Relaxed point defects in Ag2NIO3 (P212121)

Each is one defect in a periodic cell, named by the atoms that it adds and removes. Nearby atoms may have rearranged, and its site needn't be the most stable one. Unless it was free, the lattice is the bulk crystal's, which may come from another functional.

O in place of one I atom (Ag32I15N16O49, charge -1), relaxed in r2SCAN:
112
Lattice="7.2179 -7.813 0 -7.2179 -7.813 0 0 0 -17.2778" pbc="T T T"
O 4.601 -5.711 -16.858
O -2.691 -5.624 -16.846
I -0.368 -10.515 -16.493
I -0.314 -2.716 -16.475
Ag 1.209 -7.984 -16.198
Ag 5.499 -7.962 -16.212
Ag -1.756 -7.885 -16.194
Ag -6.015 -7.973 -16.136
O 2.915 -12.211 -16.005
N -3.673 -5.493 -16.037
N 3.651 -5.532 -16.027
O 3.026 -4.428 -16.037
O -3.99 -6.453 -15.298
O 3.346 -6.442 -15.224
O 2.418 -9.416 -14.406
O -4.968 -9.278 -14.281
O -2.778 -9.17 -14.316
I -0.229 -14.172 -14.162
O 4.596 -9.207 -14.193
I -0.158 -6.506 -14.166
Ag 1.561 -4.054 -14.069
Ag -1.254 -3.736 -13.962
Ag 1.494 -11.738 -13.855
Ag -1.207 -11.018 -13.809
N 3.421 -8.978 -13.784
N -3.876 -8.902 -13.756
O -3.299 -11.962 -13.204
O -3.421 -4.274 -13.218
O -3.88 -8.255 -12.667
O 3.268 -8.281 -12.731
N 3.782 -4.99 -12.252
O 0.271 -10.379 -12.199
Ag 0.929 -8.142 -12.118
N -3.393 -4.98 -12.144
Ag 5.592 -7.914 -11.953
Ag -6.008 -7.546 -12.003
O 2.618 -5.361 -11.949
I 0.132 -2.54 -11.746
O 4.786 -5.43 -11.634
O -4.489 -5.316 -11.617
O -2.296 -5.301 -11.645
Ag -0.159 -12.15 -11.078
Ag -1.335 -9.492 -11.131
O 3.923 -10.342 -10.659
O -3.759 -10.637 -10.436
O 4.156 -8.275 -9.951
N 3.59 -9.403 -9.9
N -3.855 -9.591 -9.753
O -2.934 -8.705 -9.827
Ag 1.616 -4.346 -9.843
Ag -1.241 -4.096 -9.746
I 0.302 -6.855 -9.598
I 0.265 -14.315 -9.487
Ag 1.995 -11.891 -9.427
O 2.658 -9.591 -9.044
O -4.839 -9.404 -8.992
O -1.078 -1.862 -8.3
O -0.898 -10.027 -8.101
I -3.09 -5.115 -7.754
I 3.743 -5.031 -7.76
Ag 5.259 -7.466 -7.714
Ag -1.748 -7.734 -7.601
Ag 2.305 -7.593 -7.558
Ag -4.761 -7.479 -7.537
O 0.284 -3.396 -7.55
N -0.13 -2.193 -7.52
O 0.768 -11.193 -7.293
N 0.093 -10.116 -7.329
O 0.375 -1.356 -6.739
O 0.418 -9.138 -6.597
Ag 1.995 -3.754 -5.762
O -0.927 -14.131 -5.663
O 1.27 -14.115 -5.685
O 1.178 -6.36 -5.577
I -3.405 -9.109 -5.504
I 3.893 -9.087 -5.521
O -1.011 -6.431 -5.417
Ag -2.441 -11.931 -5.269
Ag 2.097 -11.51 -5.304
N 0.177 -14.481 -5.178
Ag -2.317 -4.069 -5.229
N 0.135 -6.743 -4.999
O -0.125 -3.551 -4.583
O -0.271 -11.335 -4.545
O 0.186 -15.23 -4.137
O 0.217 -7.484 -3.956
N -0.201 -10.599 -3.502
N -0.079 -2.8 -3.542
Ag 2.388 -8.053 -3.318
Ag -4.894 -8.011 -3.329
Ag 5.16 -7.599 -3.191
O 0.94 -10.29 -3.063
Ag -2.1 -7.695 -3.099
I -3.861 -5.189 -3.085
I 3.384 -5.216 -3.061
O 1.046 -2.466 -3.091
O -1.149 -2.428 -3.004
O -1.251 -10.209 -2.936
O -0.308 -13.053 -2.007
O -0.378 -5.209 -1.974
O 6.633 -7.286 -1.256
N 0.02 -13.982 -1.234
O -0.6 -7.246 -1.183
N 0.002 -6.128 -1.213
Ag -2.397 -11.502 -1.042
Ag 1.832 -11.495 -0.953
Ag -2.401 -3.659 -1.042
Ag 1.884 -3.672 -0.983
I -3.931 -8.903 -0.788
I 3.301 -8.94 -0.776
O 0.97 -13.813 -0.406
O 1.002 -5.951 -0.447

O in place of one I atom (Ag32I15N16O49, charge -2, atomic moments summing to 0.8 μB), loosely relaxed in r2SCAN:
112
Lattice="7.2179 -7.813 0 -7.2179 -7.813 0 0 0 -17.2778" pbc="T T T"
O -2.651 -5.595 -16.876
O 4.628 -5.632 -16.859
I -0.34 -10.539 -16.47
I -0.313 -2.693 -16.497
Ag 1.196 -7.984 -16.193
Ag -1.79 -7.938 -16.186
O 2.944 -4.424 -16.153
O 2.943 -12.187 -16.05
Ag -5.996 -7.915 -16.124
Ag 5.516 -7.875 -16.137
N -3.628 -5.463 -16.068
N 3.608 -5.5 -16.105
O -3.934 -6.411 -15.309
O 3.281 -6.433 -15.335
O -4.812 -9.294 -14.445
O 4.479 -9.223 -14.288
O 2.284 -9.279 -14.249
I -0.234 -6.448 -14.201
Ag 1.413 -3.816 -14.192
O -2.648 -9.119 -14.113
I -0.16 -14.306 -14.027
Ag 1.477 -11.792 -13.997
Ag -1.308 -11.457 -13.96
Ag -1.298 -3.597 -13.926
N -3.845 -8.845 -13.763
N 3.39 -8.919 -13.745
O 3.686 -4.148 -13.437
O -3.418 -4.213 -13.28
O -4.04 -8.123 -12.756
O 3.384 -8.232 -12.673
N 3.547 -4.978 -12.472
N -3.511 -5.004 -12.265
O 2.385 -5.248 -12.079
Ag 1.138 -7.833 -12.025
O 4.56 -5.497 -11.953
Ag -1.683 -7.995 -11.861
O -4.654 -5.304 -11.866
I 0.058 -2.39 -11.78
O -2.466 -5.429 -11.716
I -0.028 -10.575 -11.6
Ag -6.486 -7.036 -11.334
Ag 5.349 -7.912 -11.025
O -3.522 -10.424 -10.908
O 3.762 -10.585 -10.607
Ag -1.122 -12.98 -10.048
N -3.722 -9.585 -10.006
O -3.039 -8.522 -9.925
N 3.14 -9.846 -9.82
O 3.411 -8.588 -9.79
Ag 1.67 -4.151 -9.801
Ag -1.213 -4.096 -9.834
I 0.344 -6.641 -9.596
Ag 1.534 -12.476 -9.319
O -5.755 -6.818 -9.276
O -4.634 -9.796 -9.137
O 2.245 -10.281 -9.047
Ag 6.687 -7.436 -8.645
O -0.78 -2.06 -8.27
O -0.959 -9.815 -8.122
I 4.013 -4.831 -7.95
Ag 4.032 -7.55 -7.769
Ag -4.593 -7.717 -7.666
I -3.006 -5.06 -7.748
Ag -1.668 -7.587 -7.646
N 0.087 -2.313 -7.369
N -0.066 -10.104 -7.273
O 0.574 -3.483 -7.296
O 0.369 -11.304 -7.229
O 0.459 -1.404 -6.594
O 0.366 -9.243 -6.476
O 1.249 -14.089 -5.68
O -0.941 -14.165 -5.551
Ag 2.093 -11.507 -5.594
O 1.283 -6.321 -5.561
I -3.37 -9.096 -5.515
I 3.901 -9.133 -5.513
Ag 2.137 -3.784 -5.486
Ag -2.232 -11.925 -5.383
O -0.906 -6.404 -5.403
Ag -2.309 -4.106 -5.228
N 0.199 -14.468 -5.12
N 0.249 -6.704 -4.989
O -0.158 -3.548 -4.456
O -0.149 -11.376 -4.417
O 0.268 -15.211 -4.066
O 0.323 -7.44 -3.935
N -0.117 -2.757 -3.457
N -0.142 -10.571 -3.43
Ag -4.813 -7.982 -3.342
Ag 2.47 -8.042 -3.317
Ag -2.028 -7.626 -3.214
Ag 5.223 -7.627 -3.236
I -3.863 -5.151 -3.096
I 3.446 -5.164 -3.143
O -1.231 -10.155 -2.95
O 1.007 -2.405 -3.007
O 0.964 -10.216 -2.941
O -1.187 -2.353 -2.932
O -0.347 -13.028 -1.965
O -0.371 -5.207 -1.974
N 0.001 -13.955 -1.2
O 6.617 -7.259 -1.206
O -0.64 -7.242 -1.193
N -0.014 -6.141 -1.217
Ag -2.402 -11.428 -1.087
Ag 1.874 -3.689 -1.052
Ag -2.407 -3.626 -1.08
Ag 1.868 -11.477 -0.981
I -3.932 -8.882 -0.77
I 3.337 -8.893 -0.745
O 0.992 -5.986 -0.453
O 0.973 -13.78 -0.396
